Relaxed point defects in CoNiSi4 (R-3m)

Each is one defect in a periodic cell, named by the atoms that it adds and removes. Nearby atoms may have rearranged, and its site needn't be the most stable one. Unless it was free, the lattice is the bulk crystal's, which may come from another functional.

P in place of one Co atom (Co10Ni11PSi44), relaxed in r2SCAN:
66
Lattice="-7.5443 -2.1778 6.1576 -1.8861 -7.6224 -6.1576 7.5443 -6.5335 0" pbc="T T T"
Si 0.116 -8.756 -5.387
Si -0.011 -10.899 -3.867
Si 3.74 -10.885 -3.864
Si 1.905 -7.603 -3.875
Si -1.891 -7.603 -3.748
Ni 1.869 -11.976 -3.067
Ni -3.763 -8.7 -3.099
Ni -0.009 -8.693 -3.103
Ni 3.762 -8.715 -3.089
Ni -1.893 -5.443 -3.075
Si -0.01 -13.051 -2.278
Si -5.631 -9.813 -2.3
Si -1.884 -9.813 -2.267
Si 1.872 -9.795 -2.282
Si 5.635 -9.802 -2.299
Si 0.018 -6.515 -2.252
Si -3.796 -6.517 -2.248
Si -5.632 -11.993 -0.755
Si -7.428 -8.662 -0.774
Si 3.744 -8.72 -0.756
Si 0.003 -2.295 -0.796
Si -1.886 -11.969 -0.747
Si 1.884 -11.986 -0.722
Si -3.763 -8.702 -0.733
Si -0.009 -8.704 -0.736
Si -1.882 -5.44 -0.721
Si 1.882 -5.434 -0.726
Co -3.761 -13.101 0.002
Co -0.012 -13.101 0.011
Co -5.657 -9.803 -0.013
Co -1.892 -9.807 -0.009
Co 1.874 -9.806 -0.017
Co -3.76 -6.528 0.017
Co 0.006 -6.527 0.009
Co 3.77 -6.53 0.013
Co -1.874 -3.233 -0.011
Co 1.875 -3.233 -0.002
P 0 0 0
Si -3.768 -10.9 0.726
Si -0.005 -10.894 0.721
Si -1.877 -7.63 0.736
Si 1.877 -7.632 0.733
Si 0 -4.365 0.747
Si -3.77 -4.348 0.722
Si -1.889 -14.039 0.796
Si 5.542 -7.672 0.774
Si -5.63 -7.614 0.756
Si 3.745 -4.341 0.755
Si 1.91 -9.817 2.248
Si -1.904 -9.819 2.252
Si -7.521 -6.532 2.299
Si -3.759 -6.539 2.282
Si -0.002 -6.521 2.267
Si 3.745 -6.521 2.3
Si -1.876 -3.283 2.278
Ni 0.007 -10.891 3.075
Ni -5.648 -7.619 3.089
Ni -1.877 -7.641 3.103
Ni 1.877 -7.634 3.099
Ni -3.755 -4.358 3.067
Ni 0 -4.356 3.079
Si 0.004 -8.731 3.748
Si -3.791 -8.73 3.875
Si -5.626 -5.449 3.864
Si -1.875 -5.435 3.867
Si -2.002 -7.578 5.387

P in place of one Ni atom (Co11Ni10PSi44), relaxed in r2SCAN:
66
Lattice="-7.5443 -2.1778 6.1576 -1.8861 -7.6224 -6.1576 7.5443 -6.5335 0" pbc="T T T"
Si -0.011 -8.707 -5.423
Si 0.003 -10.89 -3.875
Si 3.777 -10.886 -3.89
Si -1.892 -7.616 -3.892
Si 1.856 -7.631 -3.896
Ni -1.884 -11.991 -3.069
Ni 1.902 -11.974 -3.077
Ni -3.775 -8.713 -3.084
Ni -0.016 -8.716 -3.08
Ni 3.77 -8.698 -3.089
Ni -1.883 -5.443 -3.074
Si 0.03 -13.058 -2.262
Si -5.65 -9.811 -2.271
Si -1.891 -9.803 -2.267
Si 1.883 -9.799 -2.282
Si 5.655 -9.812 -2.264
Si 3.659 -6.582 -2.255
Si -3.767 -6.54 -2.265
Si -0.013 -6.543 -2.258
Si -5.681 -11.975 -0.718
Si -1.867 -11.971 -0.718
Si 1.897 -11.983 -0.735
Si -7.528 -8.699 -0.726
Si -3.79 -8.723 -0.745
Si 0.018 -8.723 -0.743
Si 3.779 -8.727 -0.736
Si -1.888 -5.432 -0.737
Si 1.863 -5.434 -0.716
Si -0.006 -2.187 -0.721
Co -3.773 -13.075 -0.016
Co 0.006 -13.063 0.002
Co -5.664 -9.804 -0.002
Co -1.886 -9.792 0.016
Co 1.896 -9.803 -0.012
Co -3.763 -6.546 0.027
Co -0.011 -6.543 0.034
Co 3.783 -6.524 -0.034
Co -1.886 -3.267 0
Co 1.876 -3.264 0.012
Si -1.887 -7.63 0.629
Si -1.868 -14.144 0.745
Si -3.791 -10.896 0.718
Si 0.023 -10.892 0.718
Si -5.675 -7.634 0.726
Si 1.909 -7.633 0.716
Si 5.66 -7.635 0.737
Si -3.766 -4.347 0.721
Si -0.007 -4.34 0.736
Si 3.755 -4.344 0.743
Si -1.889 -9.911 2.234
Si -3.886 -6.492 2.249
Si 1.91 -9.813 2.255
Si -7.553 -6.523 2.271
Si 0.113 -6.485 2.255
Si 3.785 -6.524 2.258
Si -1.883 -3.255 2.264
Ni -0.007 -10.868 3.077
Ni -5.682 -7.619 3.088
P -1.886 -7.622 3.079
Ni 1.91 -7.626 3.069
Ni -3.765 -4.376 3.081
Si 0.113 -8.753 3.909
Si -5.682 -5.432 3.903
Si -1.883 -5.334 3.924
Si -1.885 -7.615 5.529
Co -0.009 -8.699 6.131

P in place of one Si atom (Co11Ni11PSi43), relaxed in r2SCAN:
66
Lattice="-7.5443 -2.1778 6.1576 -1.8861 -7.6224 -6.1576 7.5443 -6.5335 0" pbc="T T T"
Si -0.009 -8.714 -5.428
Si 0.009 -10.892 -3.88
Si 3.774 -10.891 -3.896
Si -1.887 -7.621 -3.899
Si 1.882 -7.626 -3.885
Ni -1.882 -11.961 -3.063
Ni 1.899 -11.986 -3.073
Ni -3.774 -8.71 -3.087
Ni 0 -8.713 -3.084
Ni 3.769 -8.718 -3.082
Ni -1.887 -5.445 -3.085
Si 0.009 -13.061 -2.268
Si -5.662 -9.801 -2.276
Si -1.886 -9.787 -2.267
Si 1.892 -9.809 -2.278
Si 5.659 -9.801 -2.274
Si -3.762 -6.54 -2.265
Si -0.013 -6.543 -2.264
Si -3.798 -8.727 -0.757
Si 0.03 -8.729 -0.755
Si -1.887 -5.421 -0.754
Si -5.666 -11.981 -0.731
Si -1.879 -11.954 -0.724
Si 1.912 -11.991 -0.727
Si -7.546 -8.704 -0.737
Si 3.775 -8.711 -0.738
Si 1.862 -5.456 -0.723
Si -0.001 -2.177 -0.733
Co -3.767 -13.06 -0.013
Co 0.01 -13.055 0.002
Co -5.667 -9.803 -0.001
Co 1.9 -9.812 -0.001
Co -1.884 -9.744 0.021
Co -3.725 -6.567 0.027
Co -0.049 -6.565 0.027
Co 3.765 -6.529 -0.016
Co -1.885 -3.265 0.001
Co 1.878 -3.279 0.008
Si -1.882 -14.151 0.727
Si -3.773 -10.882 0.733
Si 0.005 -10.88 0.738
Si -5.655 -7.627 0.743
P -1.886 -7.625 0.734
Si 1.884 -7.629 0.734
Si 5.655 -7.617 0.727
Si -3.761 -4.365 0.741
Si -0.008 -4.362 0.746
Si 3.776 -4.356 0.734
Si -1.885 -9.828 2.296
Si 1.888 -9.8 2.273
Si -7.547 -6.533 2.273
Si -3.808 -6.521 2.304
Si 0.027 -6.509 2.304
Si 3.774 -6.532 2.262
Si -1.887 -3.263 2.275
Ni -1.888 -7.619 3.025
Ni 0.005 -10.892 3.081
Ni -5.676 -7.631 3.093
Ni 1.893 -7.619 3.077
Ni -3.776 -4.352 3.084
Si -3.775 -8.713 3.871
Si 0 -8.708 3.87
Si -5.663 -5.448 3.894
Si -1.885 -5.442 3.874
Si -1.892 -7.615 5.402
Co -0.008 -8.703 6.14

Li in place of one Co atom (Co10LiNi11Si44), relaxed in r2SCAN:
66
Lattice="-7.5443 -2.1778 6.1576 -1.8861 -7.6224 -6.1576 7.5443 -6.5335 0" pbc="T T T"
Si 0.044 -8.734 -5.404
Si 0.002 -10.897 -3.876
Si 3.763 -10.885 -3.873
Si 1.895 -7.613 -3.88
Si -1.886 -7.62 -3.841
Ni 1.885 -11.979 -3.072
Ni -3.767 -8.71 -3.087
Ni -0.003 -8.709 -3.09
Ni 3.766 -8.713 -3.084
Ni -1.883 -5.452 -3.082
Si 0.001 -13.056 -2.275
Si -5.646 -9.805 -2.289
Si -1.885 -9.808 -2.265
Si 1.882 -9.802 -2.277
Si 5.646 -9.807 -2.291
Si -3.777 -6.529 -2.26
Si 0.011 -6.533 -2.263
Si -7.503 -8.685 -0.753
Si -0.001 -2.223 -0.758
Si -5.646 -11.985 -0.744
Si -1.886 -11.968 -0.739
Si 1.889 -11.981 -0.729
Si -3.77 -8.705 -0.734
Si -0.008 -8.708 -0.738
Si 3.757 -8.716 -0.743
Si -1.88 -5.447 -0.731
Si 1.887 -5.44 -0.731
Co -3.766 -13.079 0.001
Co -0.003 -13.074 0.01
Co -5.662 -9.801 -0.009
Co -1.894 -9.799 -0.001
Co 1.875 -9.803 -0.009
Co -3.761 -6.531 0.009
Co 0.008 -6.535 0.001
Co 3.776 -6.533 0.009
Co -1.883 -3.26 -0.01
Co 1.879 -3.255 -0.001
Li 0 0 0
Si -3.774 -10.893 0.731
Si -0.006 -10.886 0.731
Si -5.643 -7.618 0.743
Si -1.878 -7.626 0.738
Si 1.884 -7.629 0.734
Si -3.775 -4.353 0.729
Si 0 -4.366 0.739
Si 3.76 -4.348 0.744
Si -1.885 -14.111 0.758
Si 5.617 -7.649 0.753
Si -1.897 -9.801 2.263
Si 1.891 -9.805 2.26
Si -7.532 -6.527 2.291
Si -3.768 -6.531 2.277
Si -0.002 -6.526 2.265
Si 3.76 -6.528 2.289
Si -1.887 -3.277 2.275
Ni -0.003 -10.882 3.082
Ni -5.652 -7.621 3.084
Ni -1.883 -7.624 3.09
Ni 1.881 -7.624 3.087
Ni -3.771 -4.355 3.072
Ni 0 -4.356 3.079
Si 0 -8.713 3.841
Si -3.781 -8.721 3.88
Si -5.649 -5.449 3.873
Si -1.888 -5.437 3.876
Si -1.93 -7.6 5.404

Li in place of one Ni atom (Co11LiNi10Si44), relaxed in r2SCAN:
66
Lattice="-7.5443 -2.1778 6.1576 -1.8861 -7.6224 -6.1576 7.5443 -6.5335 0" pbc="T T T"
Si -0.003 -8.712 -5.422
Si 0.006 -10.889 -3.884
Si 3.778 -10.893 -3.892
Si -1.891 -7.622 -3.892
Si 1.872 -7.628 -3.885
Ni -1.879 -11.971 -3.075
Ni 1.897 -11.976 -3.079
Ni -3.778 -8.707 -3.078
Ni -0.011 -8.713 -3.078
Ni 3.765 -8.719 -3.083
Ni -1.88 -5.449 -3.08
Si 0.014 -13.062 -2.273
Si -5.656 -9.801 -2.267
Si -1.892 -9.796 -2.266
Si 1.88 -9.801 -2.273
Si 5.656 -9.809 -2.272
Si -3.768 -6.534 -2.265
Si -0.002 -6.539 -2.265
Si -5.661 -11.975 -0.729
Si -1.879 -11.972 -0.728
Si 1.889 -11.977 -0.736
Si -7.538 -8.709 -0.734
Si -3.782 -8.711 -0.739
Si 0.002 -8.715 -0.738
Si 3.77 -8.72 -0.735
Si -1.887 -5.437 -0.741
Si 1.878 -5.443 -0.728
Si 0.003 -2.185 -0.732
Co -3.767 -13.073 -0.011
Co 0.004 -13.065 -0.002
Co -5.662 -9.802 0.002
Co -1.891 -9.795 0.011
Co 1.884 -9.801 -0.004
Co -3.771 -6.532 0.012
Co -0.004 -6.533 0.013
Co 3.776 -6.534 -0.013
Co -1.886 -3.267 0
Co 1.888 -3.267 0.004
Si -1.876 -14.156 0.739
Si -3.779 -10.896 0.728
Si 0.003 -10.892 0.729
Si -5.664 -7.625 0.734
Si -1.888 -7.621 0.692
Si 1.894 -7.625 0.728
Si 5.659 -7.63 0.741
Si 3.77 -4.352 0.738
Si -3.775 -4.348 0.732
Si 0.002 -4.347 0.735
Si -1.89 -9.832 2.275
Si 1.892 -9.806 2.267
Si -7.546 -6.533 2.267
Si -3.802 -6.517 2.275
Si 0.027 -6.514 2.277
Si 3.774 -6.528 2.265
Si -1.884 -3.258 2.272
Ni -0.001 -10.892 3.077
Ni -5.666 -7.622 3.084
Li -1.886 -7.622 3.079
Ni 1.894 -7.623 3.073
Ni -3.771 -4.353 3.081
Si -3.799 -8.73 3.881
Si 0.029 -8.728 3.883
Si -5.664 -5.439 3.89
Si -1.882 -5.413 3.883
Si -1.884 -7.624 5.466
Co -0.001 -8.713 6.145

Li in place of one Si atom (Co11LiNi11Si43), relaxed in r2SCAN:
66
Lattice="-7.5443 -2.1778 6.1576 -1.8861 -7.6224 -6.1576 7.5443 -6.5335 0" pbc="T T T"
Si -0.033 -8.7 -5.397
Si -0.005 -10.89 -3.882
Si 3.779 -10.887 -3.882
Li -1.886 -7.623 -3.857
Si 1.879 -7.626 -3.876
Ni 1.89 -11.982 -3.087
Ni 3.786 -8.696 -3.073
Ni -1.885 -5.361 -3.052
Ni -3.843 -8.755 -3.049
Ni 0.07 -8.756 -3.049
Si 0.005 -13.066 -2.284
Si -5.69 -9.813 -2.263
Si -1.885 -9.772 -2.289
Si 1.923 -9.813 -2.269
Si 5.671 -9.766 -2.263
Si -3.741 -6.553 -2.291
Si -0.034 -6.553 -2.293
Si 1.907 -11.983 -0.753
Si -5.679 -11.972 -0.721
Si -1.886 -11.978 -0.735
Si -7.546 -8.71 -0.739
Si -3.765 -8.713 -0.739
Si 0.004 -8.716 -0.741
Si 3.791 -8.703 -0.727
Si -1.885 -5.451 -0.742
Si 1.868 -5.455 -0.747
Si -0.002 -2.177 -0.734
Co -3.783 -13.05 -0.002
Co 0.012 -13.056 -0.015
Co -5.658 -9.798 0.006
Co -1.881 -9.806 0.015
Co 1.905 -9.803 0.001
Co -3.774 -6.536 0.01
Co -0.005 -6.54 0.009
Co 3.761 -6.527 -0.011
Co -1.887 -3.274 0.008
Co 1.88 -3.284 -0.003
Si -1.887 -14.178 0.748
Si -3.775 -10.883 0.743
Si 0.011 -10.889 0.728
Si -5.662 -7.624 0.734
Si -1.892 -7.625 0.731
Si 1.886 -7.621 0.729
Si -3.765 -4.361 0.746
Si -0.004 -4.36 0.742
Si 3.769 -4.356 0.734
Si 5.685 -7.602 0.759
Si -1.876 -9.798 2.279
Si 1.895 -9.798 2.273
Si -7.548 -6.538 2.265
Si -3.78 -6.536 2.276
Si -0.005 -6.536 2.275
Si 3.783 -6.537 2.267
Si -1.886 -3.266 2.282
Ni 0.015 -10.882 3.069
Ni -5.663 -7.621 3.075
Ni -1.896 -7.618 3.071
Ni 1.882 -7.618 3.065
Ni -3.781 -4.365 3.088
Ni -0.004 -4.369 3.085
Si -3.779 -8.702 3.879
Si -0.004 -8.703 3.851
Si -5.666 -5.451 3.885
Si -1.894 -5.443 3.886
Si -1.888 -7.617 5.425
Co -0.002 -8.71 6.059

Pd in place of one Co atom (Co10Ni11PdSi44), relaxed in r2SCAN:
66
Lattice="-7.5443 -2.1778 6.1576 -1.8861 -7.6224 -6.1576 7.5443 -6.5335 0" pbc="T T T"
Si 0.101 -8.774 -5.375
Si 0 -10.9 -3.877
Si 3.763 -10.882 -3.879
Si 1.895 -7.616 -3.876
Si -1.885 -7.624 -3.75
Ni 1.89 -11.977 -3.079
Ni -3.783 -8.72 -3.064
Ni 0.013 -8.721 -3.062
Ni 3.773 -8.712 -3.079
Ni -1.884 -5.433 -3.066
Si 0.002 -13.054 -2.281
Si -5.655 -9.811 -2.272
Si -1.885 -9.809 -2.264
Si 1.892 -9.805 -2.264
Si 5.648 -9.801 -2.272
Si -3.779 -6.529 -2.267
Si 0.008 -6.531 -2.266
Si -7.443 -8.649 -0.779
Si -0.002 -2.298 -0.776
Si -5.656 -11.978 -0.743
Si -1.884 -11.964 -0.743
Si 1.892 -11.969 -0.736
Si -3.768 -8.711 -0.727
Si 0.004 -8.712 -0.726
Si 3.763 -8.718 -0.743
Si -1.891 -5.451 -0.728
Si 1.881 -5.452 -0.736
Co 0.01 -13.051 -0.006
Co -3.778 -13.05 -0.001
Co -5.647 -9.799 0.006
Co -1.883 -9.798 0.001
Co 1.889 -9.799 0.005
Co -3.775 -6.535 -0.005
Co -0.003 -6.536 -0.001
Co 3.761 -6.535 -0.006
Co -1.896 -3.283 0.006
Co 1.892 -3.284 0.001
Pd 0 0 0
Si -3.767 -10.882 0.736
Si 0.004 -10.883 0.728
Si -5.649 -7.616 0.743
Si -1.89 -7.622 0.726
Si 1.882 -7.623 0.727
Si -3.778 -4.365 0.736
Si -0.002 -4.37 0.743
Si 3.769 -4.356 0.743
Si -1.884 -14.036 0.776
Si 5.557 -7.685 0.779
Si -1.894 -9.802 2.266
Si 1.893 -9.804 2.267
Si -7.534 -6.533 2.272
Si -3.778 -6.529 2.264
Si -0.001 -6.525 2.264
Si 3.769 -6.523 2.272
Si -1.888 -3.28 2.281
Ni -0.002 -10.901 3.066
Ni -5.659 -7.622 3.079
Ni -1.899 -7.613 3.062
Ni 1.897 -7.614 3.064
Ni -3.776 -4.357 3.079
Ni 0 -4.356 3.079
Si -0.001 -8.71 3.75
Si -3.781 -8.718 3.876
Si -5.649 -5.452 3.879
Si -1.886 -5.434 3.877
Si -1.987 -7.56 5.375

Pd in place of one Ni atom (Co11Ni10PdSi44), relaxed in r2SCAN:
66
Lattice="-7.5443 -2.1778 6.1576 -1.8861 -7.6224 -6.1576 7.5443 -6.5335 0" pbc="T T T"
Co -1.874 -7.632 -6.13
Si 0.01 -8.715 -5.414
Si 0.005 -10.877 -3.889
Si 3.761 -10.899 -3.875
Si -1.877 -7.625 -3.869
Si 1.89 -7.625 -3.888
Ni -1.873 -11.953 -3.087
Ni 1.872 -11.984 -3.082
Ni -3.763 -8.711 -3.077
Ni 0.014 -8.706 -3.076
Ni 3.76 -8.736 -3.071
Ni -1.896 -5.445 -3.08
Si -0.004 -13.065 -2.27
Si -5.651 -9.788 -2.27
Si -1.875 -9.791 -2.283
Si 1.881 -9.813 -2.269
Si 5.657 -9.807 -2.269
Si -3.782 -6.531 -2.288
Si -0.007 -6.529 -2.286
Si 3.689 -6.586 -2.236
Si -5.662 -11.974 -0.731
Si -1.884 -11.983 -0.74
Si 1.876 -11.974 -0.744
Si -7.542 -8.711 -0.726
Si -3.775 -8.714 -0.742
Si 0.007 -8.714 -0.74
Si 3.772 -8.717 -0.727
Si -1.887 -5.437 -0.744
Si 1.891 -5.439 -0.74
Si 0.001 -2.182 -0.728
Co -3.773 -13.056 0.021
Co -0.004 -13.069 -0.001
Co -5.654 -9.799 0.001
Co -1.885 -9.811 -0.021
Co 1.883 -9.801 0.004
Co -3.784 -6.524 -0.028
Co 0.01 -6.526 -0.025
Co 3.763 -6.541 0.025
Co -1.886 -3.267 0
Co 1.89 -3.266 -0.004
Si -1.888 -7.619 0.634
Si -1.883 -14.154 0.742
Si -3.774 -10.884 0.74
Si 0.003 -10.894 0.731
Si -5.661 -7.623 0.726
Si 1.881 -7.628 0.74
Si 5.659 -7.63 0.744
Si -3.773 -4.351 0.728
Si 0.001 -4.35 0.727
Si 3.765 -4.353 0.74
Si -1.886 -9.901 2.241
Si -3.855 -6.48 2.234
Si 0.083 -6.481 2.236
Si 1.88 -9.793 2.273
Si -7.551 -6.545 2.27
Si 3.779 -6.538 2.286
Si -1.885 -3.26 2.269
Ni 0.012 -10.917 3.08
Ni -5.675 -7.626 3.071
Pd -1.886 -7.622 3.079
Ni 1.902 -7.619 3.087
Ni -3.784 -4.328 3.077
Si 0.083 -8.765 3.924
Si -5.652 -5.452 3.885
Si -1.886 -5.343 3.917
Si -1.884 -7.626 5.524

Pd in place of one Si atom (Co11Ni11PdSi43), relaxed in r2SCAN:
66
Lattice="-7.5443 -2.1778 6.1576 -1.8861 -7.6224 -6.1576 7.5443 -6.5335 0" pbc="T T T"
Si -0.051 -8.697 -5.379
Si 0.018 -10.926 -3.876
Si 3.767 -10.857 -3.878
Si 1.909 -7.624 -3.867
Pd -1.889 -7.627 -3.814
Ni 1.915 -12.001 -3.082
Ni 3.804 -8.678 -3.066
Ni -3.926 -8.813 -3.019
Ni 0.15 -8.813 -3.022
Ni -1.881 -5.265 -3.032
Si 0.01 -13.066 -2.284
Si -1.886 -9.758 -2.308
Si 1.964 -9.833 -2.258
Si -3.717 -6.572 -2.311
Si -0.05 -6.567 -2.316
Si 5.679 -9.728 -2.242
Si -7.545 -8.707 -0.764
Si 0.004 -2.176 -0.759
Si -5.681 -11.981 -0.713
Si -1.887 -11.982 -0.736
Si 1.907 -11.992 -0.747
Si -3.79 -8.726 -0.715
Si 0.022 -8.728 -0.72
Si 3.797 -8.694 -0.715
Si 1.871 -5.45 -0.75
Si -1.882 -5.422 -0.723
Co -3.78 -13.061 0.008
Co 0.008 -13.072 -0.011
Co -5.682 -9.806 0.024
Co -1.883 -9.801 -0.006
Co 1.918 -9.812 0.008
Co -3.763 -6.539 -0.009
Co -0.005 -6.543 -0.015
Co 3.773 -6.514 -0.005
Co 1.868 -3.276 0.01
Co -1.873 -3.249 0.033
Si -3.776 -10.884 0.743
Si 0.013 -10.894 0.719
Si -5.657 -7.623 0.729
Si -1.889 -7.623 0.721
Si 1.891 -7.62 0.719
Si -3.755 -4.365 0.75
Si -0.004 -4.367 0.738
Si 3.765 -4.35 0.736
Si -1.887 -14.187 0.765
Si 5.691 -7.588 0.779
Si -1.872 -9.784 2.262
Si 1.899 -9.798 2.27
Si -7.53 -6.508 2.262
Si -3.792 -6.541 2.261
Si -0.015 -6.531 2.256
Si 3.754 -6.541 2.267
Si -1.905 -3.301 2.295
Ni 1.866 -7.613 3.049
Ni 0.018 -10.87 3.054
Ni -5.676 -7.623 3.072
Ni -1.909 -7.604 3.052
Ni -3.794 -4.387 3.097
Ni 0 -4.365 3.08
Si -0.014 -8.695 3.817
Si -3.782 -8.691 3.88
Si -5.677 -5.455 3.891
Si -1.892 -5.441 3.89
Si -3.845 -2.215 3.909
Si -1.898 -7.607 5.392
Co -0.008 -8.702 5.999

Mn in place of one Co atom (Co10MnNi11Si44, net moment 1.9 μB), relaxed in r2SCAN:
66
Lattice="-7.5443 -2.1778 6.1576 -1.8861 -7.6224 -6.1576 7.5443 -6.5335 0" pbc="T T T"
Si 0.033 -8.733 -5.398
Si 0.002 -10.892 -3.883
Si 3.771 -10.885 -3.884
Si 1.891 -7.622 -3.88
Si -1.883 -7.625 -3.834
Ni 1.888 -11.976 -3.079
Ni -3.783 -8.719 -3.059
Ni 0.016 -8.72 -3.057
Ni 3.775 -8.711 -3.078
Ni -1.887 -5.432 -3.062
Si 0.002 -13.063 -2.279
Si -5.663 -9.806 -2.269
Si -1.884 -9.802 -2.271
Si 1.895 -9.804 -2.268
Si 5.657 -9.796 -2.268
Si -3.774 -6.533 -2.273
Si -0.001 -6.534 -2.271
Si -7.51 -8.692 -0.757
Si -0.002 -2.218 -0.753
Si -5.661 -11.977 -0.736
Si -1.883 -11.974 -0.739
Si 1.892 -11.974 -0.74
Si -3.768 -8.71 -0.728
Si 0.004 -8.713 -0.727
Si 3.771 -8.712 -0.736
Si -1.888 -5.448 -0.729
Si 1.88 -5.448 -0.74
Co 0.011 -13.053 -0.007
Co -3.777 -13.05 0
Co -5.642 -9.801 0.005
Co -1.885 -9.798 0.001
Co 1.89 -9.801 0.003
Co -3.776 -6.532 -0.003
Co -0.001 -6.536 -0.001
Co 3.756 -6.533 -0.005
Co -1.897 -3.281 0.007
Co 1.891 -3.284 0
Mn 0 0 0
Si -3.767 -10.885 0.74
Si 0.002 -10.886 0.729
Si -5.657 -7.622 0.736
Si -1.89 -7.621 0.727
Si 1.882 -7.624 0.728
Si -3.778 -4.36 0.74
Si -0.003 -4.36 0.739
Si 3.775 -4.357 0.736
Si -1.884 -14.116 0.753
Si 5.624 -7.642 0.757
Si -1.886 -9.8 2.271
Si 1.887 -9.8 2.273
Si -7.543 -6.537 2.268
Si -3.781 -6.53 2.268
Si -0.002 -6.531 2.271
Si 3.777 -6.528 2.269
Si -1.888 -3.271 2.279
Ni 0.001 -10.901 3.062
Ni -5.661 -7.623 3.078
Ni -1.902 -7.613 3.057
Ni 1.897 -7.615 3.059
Ni -3.775 -4.358 3.079
Ni 0 -4.356 3.079
Si -0.003 -8.708 3.834
Si -3.777 -8.711 3.88
Si -5.657 -5.449 3.884
Si -1.888 -5.441 3.883
Si -1.919 -7.601 5.398

Mn in place of one Ni atom (Co11MnNi10Si44, net moment 1.9 μB), relaxed in r2SCAN:
66
Lattice="-7.5443 -2.1778 6.1576 -1.8861 -7.6224 -6.1576 7.5443 -6.5335 0" pbc="T T T"
Co -1.871 -7.632 -6.132
Si 0.011 -8.715 -5.418
Si 0.009 -10.88 -3.889
Si 3.764 -10.901 -3.88
Si -1.878 -7.624 -3.873
Si 1.894 -7.622 -3.882
Ni 1.875 -11.984 -3.081
Ni -1.869 -11.947 -3.085
Ni -3.762 -8.709 -3.077
Ni 0.011 -8.706 -3.076
Ni 3.755 -8.742 -3.073
Ni -1.896 -5.447 -3.08
Si -0.008 -13.068 -2.276
Si -5.648 -9.789 -2.268
Si -1.878 -9.789 -2.278
Si 1.877 -9.81 -2.268
Si 5.656 -9.801 -2.274
Si -3.78 -6.532 -2.284
Si -0.009 -6.531 -2.282
Si -5.654 -11.976 -0.738
Si -1.891 -11.985 -0.742
Si 1.875 -11.975 -0.739
Si -7.544 -8.715 -0.733
Si -3.769 -8.71 -0.735
Si 0.001 -8.709 -0.735
Si 3.77 -8.711 -0.732
Si -1.888 -5.443 -0.737
Si 1.896 -5.443 -0.744
Si 0.003 -2.177 -0.737
Co -3.774 -13.056 0.017
Co -0.004 -13.068 -0.001
Co -5.654 -9.799 0.001
Co -1.884 -9.811 -0.017
Co 1.883 -9.802 0.002
Co -3.787 -6.524 -0.025
Co 0.011 -6.525 -0.022
Co 3.762 -6.542 0.022
Co -1.886 -3.267 0
Co 1.889 -3.265 -0.002
Si -1.889 -14.157 0.735
Si -3.768 -10.883 0.742
Si -0.004 -10.891 0.738
Si -5.658 -7.619 0.733
Si -1.889 -7.617 0.717
Si 1.877 -7.624 0.744
Si 5.66 -7.624 0.737
Si -3.775 -4.356 0.737
Si 0.002 -4.356 0.732
Si 3.772 -4.358 0.735
Si -1.888 -9.83 2.273
Si 1.875 -9.793 2.277
Si -7.554 -6.545 2.268
Si -3.794 -6.517 2.266
Si 0.022 -6.517 2.269
Si 3.782 -6.536 2.282
Si -1.884 -3.266 2.274
Ni 0.012 -10.921 3.079
Ni -5.683 -7.626 3.073
Mn -1.886 -7.622 3.079
Ni 1.911 -7.619 3.085
Ni -3.785 -4.324 3.078
Si -3.795 -8.728 3.889
Si 0.022 -8.728 3.892
Si -5.647 -5.452 3.881
Si -1.884 -5.415 3.885
Si -1.883 -7.627 5.441

Mn in place of one Si atom (Co11MnNi11Si43, net moment 3.6 μB), relaxed in r2SCAN:
66
Lattice="-7.5443 -2.1778 6.1576 -1.8861 -7.6224 -6.1576 7.5443 -6.5335 0" pbc="T T T"
Si -0.022 -8.709 -5.401
Si 0.008 -10.904 -3.88
Si 3.771 -10.873 -3.882
Mn -1.886 -7.624 -3.87
Si 1.895 -7.625 -3.875
Ni 1.898 -11.988 -3.083
Ni 3.79 -8.693 -3.072
Ni -1.886 -5.359 -3.053
Ni -3.845 -8.757 -3.047
Ni 0.071 -8.758 -3.046
Si 0.005 -13.066 -2.283
Si -5.693 -9.816 -2.262
Si -1.886 -9.782 -2.283
Si 1.924 -9.815 -2.266
Si 5.67 -9.766 -2.259
Si -3.749 -6.551 -2.285
Si -0.024 -6.548 -2.287
Si -7.542 -8.709 -0.752
Si -5.671 -11.977 -0.724
Si -1.886 -11.977 -0.735
Si 1.899 -11.983 -0.745
Si -3.779 -8.718 -0.724
Si 0.013 -8.72 -0.726
Si 3.787 -8.705 -0.727
Si 1.875 -5.451 -0.744
Si -1.887 -5.435 -0.729
Si 0.002 -2.18 -0.749
Co -3.778 -13.06 0
Co 0.006 -13.065 -0.012
Co -5.667 -9.804 0.012
Co -1.883 -9.803 0.007
Co 1.907 -9.805 0.007
Co -3.774 -6.536 0.004
Co -0.005 -6.537 0.002
Co 3.768 -6.527 -0.009
Co -1.881 -3.262 0.015
Co 1.88 -3.278 0.001
Si -1.886 -14.17 0.747
Si -3.775 -10.886 0.741
Si 0.01 -10.89 0.727
Si -5.662 -7.625 0.735
Si -1.891 -7.623 0.727
Si 1.887 -7.619 0.727
Si -3.763 -4.361 0.745
Si -0.002 -4.359 0.741
Si 3.771 -4.357 0.735
Si 5.671 -7.606 0.755
Si -1.876 -9.795 2.274
Si 1.896 -9.798 2.274
Si -7.54 -6.523 2.265
Si -3.785 -6.538 2.272
Si -0.007 -6.533 2.27
Si 3.767 -6.537 2.268
Si -1.895 -3.279 2.286
Ni 0.014 -10.88 3.065
Ni -5.669 -7.622 3.076
Ni -1.899 -7.614 3.064
Ni 1.878 -7.617 3.061
Ni -3.783 -4.371 3.09
Ni -0.001 -4.362 3.083
Si -0.007 -8.702 3.845
Si -3.779 -8.699 3.878
Si -5.666 -5.452 3.886
Si -1.891 -5.443 3.885
Si -1.892 -7.616 5.407
Co -0.002 -8.71 6.073
